Relaxed surfaces of AgBaTeF (P4/nmm)

Miller indices refer to the conventional cell with roughly a = 4.6 Å, c = 9.8 Å. A slab's termination, or an adsorbate's site, needn't be the most stable one. Unless it was free, the lattice is the bulk crystal's, which may come from another functional.

A (102) slab (8 Ag, 8 Ba, 8 F and 8 Te atoms), relaxed in r2SCAN+rVV10:
32
Lattice="4.5293 0 0 0 13.1564 0 0 0 27.2964" pbc="T T F"
F 1.132 4.046 8.016
Te 1.132 7.85 8.052
Ag 1.132 10.57 8.483
Ba 1.132 1.634 8.793
Ba 3.397 5.234 8.837
Te 3.397 12.121 8.965
Ag 3.397 8.997 9.436
F 3.397 2.644 9.567
Ag 1.132 7.717 10.914
F 1.132 1.144 11.293
Te 1.132 4.863 11.585
Ba 1.132 11.705 11.864
Ba 3.397 2.178 12.281
Te 3.397 8.959 12.323
Ag 3.397 6.133 12.841
F 3.397 12.735 12.842
Ag 1.132 4.587 14.455
F 1.132 11.141 14.454
Te 1.132 1.761 14.973
Ba 1.132 8.542 15.016
Ba 3.397 12.171 15.432
Te 3.397 5.857 15.711
F 3.397 9.576 16.003
Ag 3.397 3.003 16.383
F 1.132 8.076 17.73
Ag 1.132 1.723 17.861
Te 1.132 11.756 18.332
Ba 1.132 5.486 18.459
Ba 3.397 9.086 18.504
Ag 3.397 0.15 18.814
Te 3.397 2.87 19.244
F 3.397 6.674 19.281

A (112) slab (8 Ag, 8 Ba, 8 F and 8 Te atoms), relaxed in r2SCAN+rVV10:
32
Lattice="6.4054 0 0 0 11.4918 0 0 0 24.8809" pbc="T T F"
Te 3.203 8.419 7.978
Ba 0 2.355 8.109
F 1.397 0.342 8.483
F 5.008 0.342 8.483
Te 3.203 3.733 8.494
Ag 1.797 6.208 8.887
Ag 4.608 6.208 8.887
Ba 0 9.686 8.961
Ba 3.203 0.494 10.281
Te 0 6.561 10.926
Ag 1.752 4.182 11.034
Ag 4.654 4.182 11.034
F 1.565 10.052 11.095
F 4.841 10.052 11.095
Te 0 1.98 11.475
Ba 3.203 8.081 11.681
Ba 0 10.328 13.2
Te 3.203 4.938 13.406
Ag 1.451 2.736 13.847
Ag 4.955 2.736 13.847
F 1.638 8.358 13.786
F 4.767 8.358 13.786
Te 3.203 0.356 13.954
Ba 0 6.423 14.6
Ba 3.203 8.723 15.92
Ag 1.405 0.709 15.994
Ag 5 0.709 15.994
Te 0 3.185 16.387
F 1.805 6.576 16.398
F 4.6 6.576 16.398
Ba 3.203 4.562 16.772
Te 0 9.99 16.903

A (101) slab (6 Ag, 6 Ba, 6 F and 6 Te atoms), relaxed in r2SCAN+rVV10 with the first 8 atoms held:
24
Lattice="4.5293 0 0 0 10.5616 0 0 0 27.2258" pbc="T T F"
Ba 1.132 0.621 11.992
F 3.397 1.882 12.59
Ag 1.132 7.162 12.59
Te 3.397 8.775 13.355
Te 1.132 4.579 13.87
F 1.132 0.91 14.636
Ag 3.397 6.191 14.636
Ba 3.397 2.171 15.234
Ba 1.132 2.655 8.177
F 3.397 3.633 8.563
Te 3.397 0.128 9.053
Ag 1.132 9.087 9.123
Te 1.132 6.417 9.686
F 1.132 2.87 10.639
Ag 3.397 7.925 10.617
Ba 3.397 4.206 11.204
Ba 1.132 9.148 16.022
Ag 1.132 5.428 16.609
F 3.397 10.483 16.587
Te 3.397 6.937 17.54
Ag 3.397 4.267 18.102
Te 1.132 2.665 18.173
F 1.132 9.721 18.663
Ba 3.397 0.137 19.049

A (111) slab (8 Ag, 8 Ba, 8 F and 8 Te atoms), relaxed in r2SCAN+rVV10:
32
Lattice="6.4054 0 0 3.2027 10.0643 0 0 0 27.9448" pbc="T T F"
Te 6.595 6.752 8.501
Ba 3.322 5.399 8.579
Ag 4.966 8.761 8.711
F 4.66 3.515 9.487
F 1.813 3.597 9.477
Te 6.33 0.202 9.825
Ba 3.17 1.677 10.478
Ag 7.824 8.041 10.762
Ba 6.417 4.248 11.214
Ag 4.423 8.199 11.374
Te 3.181 5.812 11.943
F 1.613 2.489 12.447
F 4.797 2.471 12.426
Te 6.443 9.236 13.016
Ba 6.399 0.703 13.529
Ag 7.932 7.006 13.925
Ag 4.879 7.008 14.019
Ba 3.209 3.247 14.416
Te 6.368 4.778 14.929
F 1.59 1.461 15.498
F 4.811 1.478 15.518
Te 3.224 8.202 16.002
Ag 1.982 5.815 16.57
Ba 6.394 9.766 16.731
Ag 4.986 5.972 17.183
Ba 6.438 2.272 17.466
Te 3.278 3.748 18.12
F 1.389 0.352 18.468
F 4.948 0.434 18.457
Ag 7.845 5.252 19.234
Te 6.216 7.262 19.444
Ba 3.084 8.615 19.366
